Relaxed point defects in IrSi (Pnma)

Each is one defect in a periodic cell, named by the atoms that it adds and removes. Nearby atoms may have rearranged, and its site needn't be the most stable one. Unless it was free, the lattice is the bulk crystal's, which may come from another functional.

Ge in place of one Si atom (GeIr32Si31), relaxed in r2SCAN:
64
Lattice="5.5415 -6.5006 6.2722 -5.5415 -6.5006 6.2722 -5.5415 -6.5006 -6.2722" pbc="T T T"
Si -4.524 -8.991 -2.766
Ge -4.53 -5.688 -2.595
Ir -8.331 -10.609 -1.871
Ir -2.774 -10.611 -1.883
Ir -2.771 -7.445 -1.805
Ir -2.771 -3.931 -1.805
Ir -5.554 -10.619 -1.316
Ir -5.56 -7.505 -1.224
Si -7.3 -12.189 -0.377
Si -1.73 -12.189 -0.389
Si -7.323 -8.999 -0.383
Si -1.748 -8.999 -0.375
Si -1.819 -5.688 -0.443
Si -1.748 -2.377 -0.375
Si -3.776 -10.606 0.363
Si -3.778 -7.373 0.434
Ir -5.52 -12.189 1.31
Ir 0.005 -12.189 1.294
Ir -5.53 -9.072 1.297
Ir 0.015 -8.984 1.287
Ir -0.019 -5.688 1.261
Ir 0.015 -2.392 1.287
Ir -2.799 -5.688 1.809
Ir -8.287 -12.189 1.868
Ir -2.746 -12.189 1.866
Ir -2.758 -9.032 1.857
Si -1.032 -7.315 2.691
Si -1.032 -4.061 2.691
Si -6.556 -13.78 2.805
Si -0.992 -13.816 2.784
Si -6.556 -10.597 2.805
Si -0.992 -10.561 2.784
Si -4.541 -15.424 3.531
Si -4.541 -8.953 3.531
Si 1.018 -8.886 3.506
Si -4.564 -5.688 3.482
Si 1.001 -5.688 3.457
Si -4.495 -12.189 3.586
Ir -2.767 -13.864 4.442
Ir -2.767 -10.513 4.442
Ir -2.789 -7.268 4.401
Ir 2.768 -7.265 4.389
Ir -5.548 -17.072 4.952
Ir -5.544 -13.822 5.01
Ir -5.544 -10.555 5.01
Ir -0.018 -10.372 5.048
Ir -5.548 -7.305 4.952
Ir -0.013 -7.258 4.957
Si -1.746 -12.189 5.828
Si -1.782 -8.878 5.889
Si -3.801 -17.098 6.648
Si -3.801 -7.279 6.648
Si 1.765 -7.271 6.635
Si -3.758 -13.838 6.681
Si -3.758 -10.539 6.681
Si 1.764 -10.504 6.706
Ir -0.01 -12.189 7.517
Ir 0.011 -8.805 7.569
Ir -2.759 -15.518 8.115
Ir -2.77 -12.189 8.076
Ir -2.759 -8.859 8.115
Ir 2.783 -8.845 8.129
Si -0.997 -13.845 8.946
Si -0.997 -10.532 8.946
